Relaxed point defects in Ag2ZnSnTe3S (Cm)

Each is one defect in a periodic cell, named by the atoms that it adds and removes. Nearby atoms may have rearranged, and its site needn't be the most stable one. Unless it was free, the lattice is the bulk crystal's, which may come from another functional.

Pd in place of one Ag atom (Ag11PdS6Sn6Te18Zn6, charge +1), relaxed in r2SCAN+rVV10:
48
Lattice="4.1788 8.6556 -6.3811 4.2392 8.6556 6.3756 8.418 -8.6556 -0.0055" pbc="T T T"
S 12.537 0.104 -4.827
S 8.449 4.302 -4.794
Zn 10.416 4.294 -3.492
Zn 6.077 8.693 -3.489
Sn 6.401 4.316 -3.386
Sn 10.552 -0.009 -3.342
Te 6.311 -2.095 -1.766
Te 6.192 2.063 -1.758
Te 10.467 2.272 -1.767
Te 10.494 6.369 -1.811
Te 6.288 6.607 -1.821
Te 6.316 10.704 -1.755
Te 10.586 10.92 -1.763
Te 10.507 -2.266 -1.74
Te 1.98 2.351 -1.722
Te 14.719 6.611 -1.745
Pd 8.512 -6.728 -0.05
Ag 4.223 -2.415 0.003
Ag 8.408 -1.949 0.049
Ag 8.358 1.931 -0.026
Ag 4.126 2.416 0.028
Ag 12.619 2.388 -0.023
Ag 4.248 6.217 -0.009
Ag 12.598 6.261 -0.02
Ag 8.393 6.74 -0.019
Ag 8.457 10.577 -0.017
Ag 12.726 11.021 -0.028
Ag 8.436 15.425 0.043
Te 8.453 -4.41 1.344
Te 4.13 -0.002 1.38
Te 12.56 -0.017 1.358
Te 8.365 4.333 1.391
Te 12.538 8.645 1.398
Te 8.365 12.991 1.368
S 8.448 0.01 1.599
S 4.268 4.334 1.646
S 12.662 4.327 1.576
S 8.445 8.654 1.611
Zn 10.391 -0.034 2.93
Zn 14.594 4.39 2.907
Zn 10.372 8.629 2.948
Sn 6.402 -0.002 3.006
Zn 6.208 4.346 2.965
Sn 10.646 4.282 3.021
Sn 6.384 8.674 3.017
Sn 2.228 4.343 3.062
Te 6.325 6.419 4.638
Te 10.704 1.979 4.672

Pd in place of one Ag atom (Ag11PdS6Sn6Te18Zn6, atomic moments summing to 0.7 μB), loosely relaxed in r2SCAN+rVV10:
48
Lattice="4.1788 8.6556 -6.3811 4.2392 8.6556 6.3756 8.418 -8.6556 -0.0055" pbc="T T T"
S 12.593 0.072 -4.841
S 8.44 4.309 -4.792
Zn 10.409 4.302 -3.488
Zn 6.102 8.681 -3.479
Sn 10.6 -0.012 -3.363
Sn 6.395 4.318 -3.376
Te 10.496 -2.264 -1.756
Te 6.314 -2.086 -1.769
Te 6.209 2.062 -1.762
Te 10.479 2.265 -1.787
Te 10.501 6.371 -1.805
Te 6.285 6.603 -1.814
Te 14.71 6.602 -1.76
Te 6.313 10.711 -1.77
Te 10.569 10.926 -1.772
Te 1.958 2.301 -1.711
Pd 8.462 -6.711 0
Ag 4.219 -2.414 -0.001
Ag 8.368 1.934 -0.032
Ag 4.119 2.418 0.015
Ag 12.616 2.391 -0.022
Ag 4.226 6.228 -0.007
Ag 12.605 6.252 -0.006
Ag 8.403 6.733 -0.023
Ag 8.454 10.579 -0.014
Ag 12.71 11.026 -0.024
Ag 8.41 15.4 0.021
Ag 8.419 -1.923 0.05
Te 8.416 -4.377 1.332
Te 4.149 -0.001 1.38
Te 12.571 -0.012 1.367
Te 8.363 4.333 1.386
Te 12.562 8.647 1.396
Te 8.351 12.98 1.386
S 8.459 0.03 1.608
S 4.256 4.333 1.634
S 12.662 4.322 1.588
S 8.467 8.651 1.598
Zn 10.399 -0.013 2.945
Zn 14.584 4.343 2.944
Zn 10.388 8.633 2.947
Sn 6.412 -0.001 3.017
Sn 2.201 4.34 3.038
Zn 6.197 4.35 2.959
Sn 10.636 4.286 3.03
Sn 6.412 8.675 3.019
Te 6.323 6.414 4.622
Te 10.687 2.006 4.676

Pd in place of one Ag atom (Ag23PdS12Sn12Te36Zn12, charge -1), relaxed in r2SCAN+rVV10:
96
Lattice="-0.0302 12.9833 -6.3784 -8.3577 0 12.7622 8.4784 0 12.7513" pbc="T T T"
Sn -1.979 12.963 -3.382
Te -2.121 10.688 -1.765
Te 2.078 10.944 -1.787
Ag -0.005 6.695 0.03
Ag 0.002 10.58 0.009
Pd -0.013 1.938 0.091
Te -0.055 4.249 1.319
S 0.047 0.073 1.536
S 0.032 8.647 1.606
S -4.11 12.975 1.579
Zn -2.203 4.295 2.899
Zn 1.967 8.658 2.942
Zn -2.203 12.982 2.946
Sn 2.176 4.356 3.011
Sn -1.999 8.649 3.032
Te 2.111 2.066 4.583
Te -2.091 2.259 4.583
Te -2.102 6.362 4.592
Te 2.108 6.628 4.625
Te -6.313 10.725 4.604
Te 2.112 10.723 4.602
Te -2.107 10.922 4.619
Te 6.308 10.922 4.615
Ag -4.161 1.928 6.37
Ag 4.22 1.914 6.368
Ag 0.023 2.406 6.363
Ag 0.006 6.246 6.386
Ag -4.182 6.71 6.386
Ag 4.234 6.729 6.388
Ag -4.207 10.59 6.389
Ag 4.222 10.593 6.401
Ag 0.024 11.068 6.383
Te -0.004 0.009 7.762
Te -4.265 4.311 7.789
Te 4.148 4.32 7.751
Te -0.03 8.66 7.764
S 4.302 0.02 8.009
S 0.048 4.319 7.988
S -4.149 8.652 7.981
S 4.279 8.655 7.99
Zn 1.99 4.328 9.317
Zn 6.214 8.632 9.334
Zn -2.215 8.66 9.318
Sn 2.257 0.013 9.405
Zn 6.24 0.046 9.362
Sn -6.116 0.052 9.425
Zn -6.447 4.273 9.373
Sn -1.985 4.323 9.406
Sn 6.415 4.263 9.426
Sn -6.185 8.653 9.413
Sn 2.242 8.655 9.404
Te -2.101 2.059 10.999
Te 2.154 2.279 10.993
Te -6.284 6.378 10.996
Te 2.136 6.387 10.992
Te -2.078 6.599 10.988
Te 6.355 6.566 10.983
Te -2.068 10.718 10.987
Te 2.134 10.924 10.993
Te 6.477 2.034 11.086
Te -6.428 2.264 11.102
Ag 0.048 1.92 12.74
Ag -4.232 2.434 12.74
Ag 4.314 2.39 12.722
Ag 4.267 6.25 12.766
Ag -4.163 6.254 12.772
Ag 0.044 6.73 12.766
Ag 0.052 10.601 12.777
Ag 4.275 11.048 12.75
Ag -4.159 11.095 12.764
Te -4.2 0.019 14.128
Te 0.007 4.319 14.142
Te -4.209 8.671 14.137
Te 4.208 8.651 14.146
Te 4.212 0.007 14.152
S 4.311 4.308 14.347
S 0.102 0.007 14.364
S -4.113 4.335 14.379
S 0.095 8.658 14.367
Zn -6.411 0.025 15.668
Zn 2.045 -0.001 15.698
Zn -2.177 4.326 15.703
Zn 2.034 8.664 15.711
Sn -1.94 0.005 15.776
Sn 2.286 4.318 15.774
Sn -1.943 8.663 15.784
Te 2.169 2.056 17.372
Te -2.035 2.27 17.371
Te -2.036 6.389 17.368
Te 2.163 6.587 17.365
Ag 0.076 11.081 19.138
Ag 0.085 2.396 19.155
Ag 0.083 6.245 19.16
Te 0.029 8.668 20.518
Te 0.058 0.002 20.554
S 0.106 4.323 20.762

One Te vacancy (Ag12S6Sn6Te17Zn6), loosely relaxed in r2SCAN+rVV10:
47
Lattice="4.1788 8.6556 -6.3811 4.2392 8.6556 6.3756 8.418 -8.6556 -0.0055" pbc="T T T"
S 8.402 4.249 -4.863
S 4.154 8.566 -4.79
Zn 10.349 4.802 -3.813
Zn 6.073 8.587 -3.53
Sn 6.403 4.327 -3.367
Sn 10.66 0.533 -3.124
Te 6.553 2.014 -1.856
Te 6.021 10.694 -1.857
Te 10.536 -2.092 -1.844
Te 6.246 -2.037 -1.793
Te 2.15 2.301 -1.765
Te 10.481 6.368 -1.774
Te 14.735 6.547 -1.795
Te 6.294 6.585 -1.793
Te 10.436 10.938 -1.756
Ag 8.197 10.566 -0.152
Ag 8.431 -1.95 -0.102
Ag 4.405 2.356 -0.14
Ag 4.162 6.095 -0.079
Ag 12.645 6.226 -0.058
Ag 8.474 -6.88 -0.038
Ag 4.195 -2.39 0.035
Ag 8.383 6.815 -0.004
Ag 12.592 10.877 -0.016
Ag 8.413 15.288 0.032
Ag 8.113 1.943 0.365
Ag 12.998 2.324 0.422
Te 8.354 -4.391 1.267
Te 4.154 0.026 1.388
Te 8.409 4.407 1.389
Te 4.15 8.507 1.383
Te 12.668 8.557 1.409
Te 8.367 12.899 1.406
S 8.448 -0.112 1.636
S 4.258 4.238 1.583
S 8.441 8.725 1.588
S 12.7 4.393 1.654
Zn 10.462 8.612 2.805
Zn 6.181 4.333 2.938
Sn 6.394 0.019 3.048
Zn 10.403 -0.018 2.958
Sn 2.186 4.32 2.966
Zn 14.639 4.45 3.019
Sn 6.427 8.67 3.041
Sn 10.653 4.318 3.062
Te 10.543 2.036 4.619
Te 6.323 6.387 4.613

One Te vacancy (Ag12S6Sn6Te17Zn6), relaxed in HSE06:
47
Lattice="4.1788 8.6556 -6.3811 4.2392 8.6556 6.3756 8.418 -8.6556 -0.0055" pbc="T T T"
S 8.394 4.257 -4.848
S 4.148 8.576 -4.787
Zn 10.355 4.789 -3.785
Zn 6.073 8.594 -3.528
Sn 6.407 4.321 -3.368
Sn 10.659 0.489 -3.139
Te 6.554 2.031 -1.857
Te 6.034 10.714 -1.86
Te 6.248 -2.053 -1.798
Te 10.532 -2.083 -1.827
Te 2.151 2.283 -1.782
Te 10.493 6.408 -1.777
Te 14.746 6.527 -1.813
Te 6.296 6.564 -1.809
Te 10.445 10.924 -1.775
Ag 8.207 10.578 -0.155
Ag 8.431 -1.967 -0.097
Ag 4.402 2.334 -0.15
Ag 4.16 6.103 -0.075
Ag 8.484 -6.876 -0.046
Ag 4.193 -2.38 0.033
Ag 12.661 6.243 -0.046
Ag 8.376 6.801 -0.007
Ag 12.589 10.864 -0.02
Ag 8.417 15.287 0.034
Ag 8.168 1.955 0.332
Ag 12.947 2.327 0.385
Te 8.364 -4.393 1.288
Te 4.169 0.019 1.4
Te 8.418 4.403 1.407
Te 4.173 8.509 1.407
Te 12.674 8.565 1.429
Te 8.386 12.902 1.416
S 8.422 -0.105 1.646
S 4.224 4.23 1.592
S 8.417 8.719 1.597
S 12.671 4.387 1.67
Zn 10.461 8.612 2.807
Zn 6.174 4.339 2.935
Sn 6.388 0.022 3.042
Zn 10.401 -0.02 2.958
Sn 2.175 4.316 2.967
Zn 14.638 4.468 3.027
Sn 6.424 8.67 3.043
Sn 10.644 4.326 3.068
Te 10.545 2.055 4.601
Te 6.321 6.407 4.598

One Ag vacancy (Ag11S6Sn6Te18Zn6, charge -1), loosely relaxed in HSE06:
47
Lattice="4.1788 8.6556 -6.3811 4.2392 8.6556 6.3756 8.418 -8.6556 -0.0055" pbc="T T T"
S 12.583 0.128 -4.806
S 8.428 4.307 -4.801
Zn 10.447 4.295 -3.522
Zn 6.08 8.685 -3.464
Sn 10.632 -0.022 -3.365
Sn 6.413 4.332 -3.379
Te 10.483 -2.249 -1.776
Te 6.328 -2.078 -1.784
Te 6.256 2.104 -1.779
Te 10.499 2.241 -1.801
Te 10.529 6.378 -1.828
Te 6.305 6.592 -1.817
Te 14.724 6.591 -1.81
Te 6.311 10.76 -1.779
Te 10.557 10.89 -1.788
Te 1.864 2.209 -1.703
Ag 4.073 2.418 -0.088
Ag 12.762 11.028 -0.099
Ag 4.215 -2.383 -0.007
Ag 8.404 1.93 -0.016
Ag 12.618 2.391 0.001
Ag 4.212 6.24 -0.019
Ag 12.638 6.273 0
Ag 8.433 6.727 -0.02
Ag 8.446 10.606 -0.006
Ag 8.407 -2.056 0.115
Ag 8.409 15.449 0.053
Te 8.419 -4.557 1.263
Te 4.161 0.029 1.381
Te 12.592 -0.017 1.387
Te 8.38 4.331 1.398
Te 12.599 8.676 1.395
Te 8.378 13.009 1.403
S 8.448 -0.006 1.614
S 4.22 4.308 1.613
S 12.651 4.338 1.621
S 8.447 8.664 1.613
Zn 10.41 8.658 2.946
Sn 6.412 -0.009 3.005
Zn 10.396 0.088 2.991
Sn 2.161 4.345 2.987
Zn 6.171 4.33 2.953
Sn 10.627 4.301 3.043
Zn 14.611 4.255 2.999
Sn 6.42 8.698 3.039
Te 6.31 6.423 4.595
Te 10.779 2.129 4.661

One Ag vacancy (Ag11S6Sn6Te18Zn6, atomic moments summing to 0.7 μB), relaxed in HSE06:
47
Lattice="4.1788 8.6556 -6.3811 4.2392 8.6556 6.3756 8.418 -8.6556 -0.0055" pbc="T T T"
S 12.593 0.138 -4.809
S 8.429 4.308 -4.797
Zn 10.444 4.301 -3.521
Zn 6.076 8.675 -3.455
Sn 10.649 -0.023 -3.369
Sn 6.408 4.335 -3.389
Te 10.462 -2.263 -1.761
Te 6.324 -2.078 -1.784
Te 6.235 2.1 -1.774
Te 10.489 2.246 -1.796
Te 10.535 6.388 -1.827
Te 6.309 6.579 -1.801
Te 14.74 6.594 -1.805
Te 6.316 10.761 -1.776
Te 10.578 10.897 -1.783
Te 1.814 2.212 -1.702
Ag 4.055 2.412 -0.084
Ag 12.783 11.027 -0.101
Ag 4.218 -2.378 -0.004
Ag 8.394 1.936 -0.017
Ag 12.619 2.388 -0.008
Ag 4.206 6.224 -0.022
Ag 12.647 6.289 -0.007
Ag 8.442 6.725 -0.021
Ag 8.455 10.606 -0.013
Ag 8.395 -2.063 0.13
Ag 8.413 15.454 0.058
Te 8.418 -4.57 1.28
Te 4.147 0.026 1.399
Te 12.59 -0.023 1.372
Te 8.379 4.335 1.406
Te 12.611 8.681 1.41
Te 8.375 13.005 1.4
S 8.451 -0.002 1.615
S 4.215 4.304 1.624
S 12.651 4.344 1.604
S 8.44 8.664 1.613
Zn 10.407 8.659 2.936
Sn 6.413 -0.006 2.996
Zn 10.411 0.076 2.974
Sn 2.152 4.343 2.984
Zn 6.173 4.337 2.953
Sn 10.633 4.313 3.02
Zn 14.606 4.267 2.98
Sn 6.405 8.686 3.015
Te 6.311 6.431 4.604
Te 10.835 2.116 4.67

One S vacancy (Ag12S5Sn6Te18Zn6), loosely relaxed in r2SCAN+rVV10:
47
Lattice="4.1788 8.6556 -6.3811 4.2392 8.6556 6.3756 8.418 -8.6556 -0.0055" pbc="T T T"
S 8.433 4.333 -4.746
Sn 10.995 -0.06 -3.798
Zn 10.31 4.195 -3.318
Sn 6.407 4.331 -3.345
Zn 6.93 8.691 -2.935
Te 10.352 -2.152 -1.855
Te 10.406 2.056 -1.869
Te 6.313 -2.055 -1.773
Te 6.306 2.076 -1.757
Te 2.28 2.242 -1.809
Te 14.525 6.607 -1.783
Te 10.448 10.94 -1.796
Te 10.471 6.34 -1.746
Te 6.129 6.576 -1.722
Te 6.243 10.811 -1.657
Ag 8.406 -6.172 -0.519
Ag 8.405 14.892 -0.477
Ag 12.395 2.418 -0.06
Ag 8.33 6.775 -0.067
Ag 8.428 1.885 0.027
Ag 3.915 6.266 -0.012
Ag 4.307 -2.418 0.067
Ag 8.39 -1.991 0.091
Ag 4.312 2.439 0.11
Ag 8.422 10.649 0.086
Ag 12.465 11.021 0.103
Ag 12.516 6.252 0.157
Te 12.543 0.017 1.339
Te 8.364 4.342 1.298
Te 4.311 0.003 1.417
Te 8.306 -4.392 1.47
Te 12.527 8.653 1.452
Te 8.336 13.054 1.463
S 8.508 -0.021 1.614
S 12.642 4.251 1.636
S 4.26 4.396 1.624
S 8.444 8.656 1.591
Zn 10.449 0.02 2.94
Zn 6.244 4.333 2.903
Zn 10.376 8.663 2.935
Sn 2.212 4.341 3.009
Sn 10.574 4.349 2.996
Zn 14.544 4.383 3.032
Sn 6.384 8.652 2.958
Sn 6.551 -0.035 3.097
Te 10.332 2.079 4.598
Te 6.503 6.397 4.557

One S vacancy (Ag12S5Sn6Te18Zn6), relaxed in HSE06:
47
Lattice="4.1788 8.6556 -6.3811 4.2392 8.6556 6.3756 8.418 -8.6556 -0.0055" pbc="T T T"
S 8.403 4.338 -4.741
Sn 10.951 -0.056 -3.772
Zn 10.306 4.202 -3.315
Sn 6.4 4.344 -3.344
Zn 6.915 8.687 -2.97
Te 10.362 -2.133 -1.869
Te 10.415 2.055 -1.886
Te 6.321 -2.077 -1.785
Te 6.308 2.099 -1.778
Te 2.261 2.235 -1.82
Te 10.483 6.366 -1.759
Te 14.538 6.579 -1.79
Te 10.455 10.924 -1.811
Te 6.147 6.565 -1.731
Te 6.254 10.816 -1.674
Ag 8.41 -6.251 -0.457
Ag 8.409 14.949 -0.421
Ag 12.386 2.412 -0.061
Ag 8.341 6.756 -0.058
Ag 8.44 1.888 0.012
Ag 3.912 6.274 -0.017
Ag 4.3 -2.408 0.055
Ag 8.411 -2.013 0.074
Ag 4.305 2.437 0.091
Ag 8.422 10.671 0.079
Ag 12.473 11.006 0.095
Ag 12.516 6.263 0.152
Te 8.377 4.331 1.317
Te 4.345 0.01 1.411
Te 12.573 0.017 1.362
Te 8.33 -4.396 1.477
Te 12.54 8.651 1.456
Te 8.35 13.05 1.474
S 8.496 -0.027 1.619
S 12.612 4.251 1.647
S 4.221 4.391 1.632
S 8.42 8.663 1.588
Zn 10.453 0.015 2.944
Zn 6.232 4.331 2.898
Zn 10.383 8.657 2.923
Sn 2.209 4.335 3.026
Sn 10.571 4.342 3.008
Zn 14.535 4.397 3.039
Sn 6.399 8.658 2.971
Sn 6.556 -0.029 3.092
Te 6.481 6.412 4.544
Te 10.352 2.097 4.588

One interstitial Te atom (Ag12S6Sn6Te19Zn6), loosely relaxed in r2SCAN+rVV10:
49
Lattice="4.1788 8.6556 -6.3811 4.2392 8.6556 6.3756 8.418 -8.6556 -0.0055" pbc="T T T"
S 12.348 -0.009 -4.644
S 8.471 4.209 -4.642
Zn 10.433 4.357 -3.37
Sn 10.332 0.073 -3.283
Sn 6.387 4.155 -3.283
Zn 5.865 8.562 -3.277
Te 1.935 2.475 -2.015
Te 6.377 -2.248 -1.884
Te 10.439 -2.249 -1.803
Te 6.336 6.494 -1.776
Te 10.465 6.471 -1.77
Te 10.47 10.98 -1.763
Te 10.458 2.317 -1.69
Te 14.72 6.507 -1.656
Te 6.264 10.648 -1.657
Te 6.202 1.941 -1.572
Ag 4.031 3.147 -0.356
Ag 4.259 -3.073 -0.284
Ag 4.19 6.157 -0.091
Ag 12.667 11.146 -0.105
Ag 12.528 6.409 0.015
Ag 8.543 -6.787 0.081
Ag 8.381 -1.9 0.058
Ag 8.415 1.86 0.085
Ag 12.587 2.288 0.063
Ag 8.409 6.705 0.064
Ag 8.417 10.564 0.051
Ag 8.41 15.44 0.094
Te 5.308 -0.527 0.846
Te 2.913 0.679 0.984
Te 8.446 12.992 1.35
Te 8.398 -4.342 1.428
Te 8.33 4.296 1.4
S 12.644 4.359 1.414
Te 4.272 8.548 1.383
Te 12.409 8.775 1.392
S 8.485 8.64 1.632
S 8.821 -0.028 1.683
S 4.26 4.433 1.744
Zn 14.574 4.495 2.704
Sn 10.682 4.18 2.897
Zn 6.22 4.443 3.025
Zn 10.344 8.613 3.028
Sn 6.477 8.705 3.049
Zn 10.672 -0.123 3.052
Sn 6.775 0.074 3.077
Sn 2.21 4.255 3.12
Te 10.638 2.002 4.633
Te 6.329 6.474 4.695

One interstitial Te atom (Ag12S6Sn6Te19Zn6, charge -1, atomic moments summing to 0.7 μB), relaxed in r2SCAN+rVV10:
49
Lattice="4.1788 8.6556 -6.3811 4.2392 8.6556 6.3756 8.418 -8.6556 -0.0055" pbc="T T T"
S 8.349 4.272 -4.838
S 4.298 8.759 -4.596
Zn 10.261 4.257 -3.491
Sn 6.351 4.275 -3.379
Zn 6.231 8.698 -3.273
Sn 10.656 -0.006 -3.243
Te 10.489 6.362 -1.867
Te 6.425 10.933 -1.917
Te 6.205 -2.104 -1.776
Te 6.252 2.02 -1.786
Te 6.373 6.544 -1.801
Te 10.58 10.94 -1.764
Te 2.056 2.216 -1.727
Te 10.443 2.294 -1.709
Te 10.588 -2.26 -1.615
Te 14.397 7.109 -0.997
Ag 12.721 3.061 -0.371
Ag 8.268 -6.899 -0.118
Ag 8.332 -2.034 -0.07
Ag 4.119 -2.43 -0.005
Ag 8.305 2.095 0.038
Ag 4.144 2.263 0.036
Ag 8.48 6.751 0
Ag 8.451 10.594 -0.041
Ag 4.357 6.487 0.111
Ag 12.668 10.912 0.053
Ag 12.191 6.019 0.23
Ag 8.426 15.454 0.217
Te 4.461 9.121 0.987
Te 7.995 -4.458 1.152
S 4.896 4.321 1.238
Te 4.173 -0.073 1.449
S 8.344 0.004 1.379
Te 8.331 12.983 1.39
Te 8.552 4.403 1.462
Te 12.587 8.593 1.535
S 8.486 8.685 1.583
S 12.736 4.276 1.838
Sn 2.368 3.732 2.018
Zn 10.485 0.111 2.28
Sn 6.404 8.666 2.943
Te 11.356 -2.287 2.997
Sn 6.483 0.031 3.007
Zn 6.378 4.369 2.98
Zn 10.356 8.603 2.98
Zn 14.704 4.357 3.078
Sn 10.681 4.133 3.241
Te 10.44 1.611 4.473
Te 6.223 6.446 4.649

One interstitial Te atom (Ag12S6Sn6Te19Zn6), relaxed in HSE06:
49
Lattice="4.1788 8.6556 -6.3811 4.2392 8.6556 6.3756 8.418 -8.6556 -0.0055" pbc="T T T"
S 12.351 0.014 -4.66
S 8.447 4.207 -4.651
Zn 10.421 4.36 -3.363
Sn 10.356 0.068 -3.287
Sn 6.386 4.187 -3.301
Zn 5.862 8.558 -3.28
Te 1.934 2.433 -1.984
Te 6.378 -2.24 -1.848
Te 10.442 -2.242 -1.827
Te 6.329 6.48 -1.772
Te 10.488 6.479 -1.767
Te 10.48 10.954 -1.791
Te 10.457 2.291 -1.704
Te 14.731 6.494 -1.667
Te 6.276 10.665 -1.684
Te 6.215 1.997 -1.61
Ag 4.241 -3.028 -0.269
Ag 4.033 3.078 -0.319
Ag 4.181 6.179 -0.088
Ag 12.657 11.11 -0.103
Ag 12.594 2.277 0.042
Ag 12.549 6.409 0.027
Ag 8.423 10.57 0.045
Ag 8.499 -6.745 0.071
Ag 8.418 -1.929 0.063
Ag 8.412 1.867 0.087
Ag 8.414 6.7 0.057
Ag 8.423 15.44 0.093
Te 5.359 -0.474 0.804
Te 2.914 0.637 0.961
Te 8.359 4.296 1.408
S 12.618 4.342 1.433
Te 4.275 8.555 1.396
Te 12.423 8.758 1.423
Te 8.452 12.99 1.359
Te 8.408 -4.339 1.458
S 8.467 8.641 1.642
S 8.787 -0.034 1.701
S 4.229 4.434 1.746
Zn 14.567 4.46 2.728
Sn 10.679 4.215 2.914
Zn 6.22 4.439 3.005
Zn 10.335 8.609 3.045
Sn 6.471 8.705 3.049
Zn 10.668 -0.119 3.062
Sn 6.77 0.056 3.083
Sn 2.204 4.258 3.123
Te 10.623 2.038 4.603
Te 6.32 6.482 4.672

One interstitial Te atom (Ag12S6Sn6Te19Zn6, charge -2), loosely relaxed in HSE06:
49
Lattice="4.1788 8.6556 -6.3811 4.2392 8.6556 6.3756 8.418 -8.6556 -0.0055" pbc="T T T"
S 8.869 4.547 -5.067
S 4.284 8.644 -4.696
Sn 6.581 3.763 -3.929
Zn 10.608 4.571 -3.662
Sn 10.698 0.081 -3.305
Zn 6.129 8.337 -3.248
Te 10.413 2.495 -1.999
Te 6.426 6.04 -2.047
Te 2.115 2.321 -1.819
Te 14.745 6.398 -1.773
Te 10.489 6.476 -1.768
Te 6.388 -2.211 -1.726
Te 10.444 -2.156 -1.698
Te 6.407 1.844 -1.633
Te 6.29 10.487 -1.592
Te 10.521 11.02 -1.616
Ag 4.263 5.496 -0.481
Ag 12.552 2.956 -0.315
Ag 4.264 2.487 -0.063
Ag 8.278 6.745 -0.06
Ag 8.482 -6.792 -0.005
Ag 4.24 -2.066 -0.001
Ag 12.624 6.218 -0.018
Ag 8.427 15.395 0.041
Ag 8.58 1.848 0.061
Ag 12.728 11.053 0.112
Ag 8.387 -1.891 0.16
Ag 8.451 10.604 0.193
Te 5.47 8.031 0.712
Te 11.415 0.51 0.912
Te 8.677 -4.38 1.348
Te 8.366 4.305 1.423
Te 12.75 8.627 1.403
Te 8.053 13.04 1.377
Te 4.026 0.171 1.534
S 4.354 4.292 1.728
S 12.517 4.385 1.707
S 8.848 8.574 1.662
S 8.214 0 1.777
Zn 14.482 4.493 2.957
Sn 6.812 8.732 3.021
Zn 10.177 -0.218 3.06
Sn 2.349 4.066 3.129
Sn 10.536 4.182 3.113
Zn 6.288 4.408 3.052
Zn 10.706 8.524 3.089
Sn 6.226 0.133 3.164
Te 10.55 1.902 4.648
Te 6.363 6.536 4.644

One interstitial Te atom (Ag12S6Sn6Te19Zn6, charge -1, atomic moments summing to 0.6 μB), relaxed in HSE06:
49
Lattice="4.1788 8.6556 -6.3811 4.2392 8.6556 6.3756 8.418 -8.6556 -0.0055" pbc="T T T"
S 8.318 4.274 -4.835
S 4.276 8.739 -4.566
Zn 10.254 4.247 -3.501
Sn 6.345 4.273 -3.383
Zn 6.225 8.689 -3.252
Sn 10.651 -0.005 -3.235
Te 10.513 6.365 -1.89
Te 6.435 10.901 -1.883
Te 6.225 -2.114 -1.785
Te 6.293 2.028 -1.829
Te 6.396 6.515 -1.805
Te 10.577 10.917 -1.808
Te 2.081 2.212 -1.729
Te 10.461 2.281 -1.724
Te 10.582 -2.252 -1.646
Te 14.403 7.209 -0.966
Ag 12.736 2.988 -0.351
Ag 8.296 -6.927 -0.118
Ag 4.134 -2.406 -0.008
Ag 8.356 -2.046 -0.05
Ag 8.32 2.091 0.023
Ag 4.219 2.217 -0.007
Ag 8.512 6.747 -0.011
Ag 8.482 10.61 -0.03
Ag 12.663 10.919 0.02
Ag 4.36 6.474 0.064
Ag 12.215 6.052 0.212
Ag 8.447 15.453 0.189
Te 4.463 9.065 1.037
Te 8.009 -4.475 1.158
S 4.729 4.309 1.276
S 8.329 0.001 1.403
Te 8.512 4.402 1.448
Te 8.347 12.99 1.4
Te 4.172 -0.07 1.462
Te 12.622 8.616 1.534
S 8.466 8.681 1.594
S 12.699 4.275 1.816
Sn 2.298 3.79 2.139
Zn 10.475 0.094 2.334
Zn 6.316 4.374 2.946
Sn 6.464 0.015 2.996
Zn 10.373 8.589 2.962
Sn 6.414 8.683 2.959
Te 11.337 -2.285 3.081
Zn 14.693 4.341 3.059
Sn 10.647 4.181 3.187
Te 10.462 1.717 4.447
Te 6.253 6.462 4.627

S in place of one Te atom (Ag12S7Sn6Te17Zn6, charge -2), relaxed in r2SCAN+rVV10:
48
Lattice="4.1788 8.6556 -6.3811 4.2392 8.6556 6.3756 8.418 -8.6556 -0.0055" pbc="T T T"
S 12.524 -0.029 -4.813
S 8.389 4.337 -4.789
Zn 6.054 8.631 -3.485
Sn 10.512 0.013 -3.391
Zn 10.321 4.433 -3.416
Sn 6.378 4.285 -3.317
Te 10.498 10.793 -1.954
Te 10.497 6.553 -1.944
Te 10.508 -2.27 -1.818
Te 2.126 2.266 -1.784
Te 10.489 2.309 -1.838
Te 6.25 6.586 -1.777
Te 14.733 6.57 -1.781
Te 6.247 10.703 -1.774
Te 6.209 -2.022 -1.602
Te 6.274 2.049 -1.626
Ag 12.536 6.247 -0.1
Ag 8.462 6.812 -0.118
Ag 8.468 10.482 -0.122
Ag 12.504 11.071 -0.065
Ag 8.443 -6.73 -0.01
Ag 8.44 -1.921 0.001
Ag 12.577 2.476 0.012
Ag 4.183 6.214 0.036
Ag 8.43 15.304 0.001
Ag 8.486 1.988 0.064
Ag 4.127 2.078 0.206
Ag 4.074 -2.138 0.269
Te 8.362 -4.329 1.381
Te 8.376 4.431 1.377
Te 4.293 8.674 1.366
Te 12.484 8.658 1.366
Te 8.385 12.89 1.357
S 3.642 -0.006 1.506
S 8.856 0.009 1.503
S 4.248 4.253 1.573
S 12.618 4.396 1.634
S 8.58 8.658 1.619
Sn 6.293 0.015 2.377
Zn 10.574 0.012 2.947
Zn 14.608 4.317 2.906
Sn 2.217 4.306 3.004
Zn 6.187 4.277 2.96
Sn 6.527 8.646 3.007
Sn 10.58 4.386 3.092
Zn 10.438 8.659 3.056
Te 10.53 2.077 4.632
Te 6.36 6.379 4.592
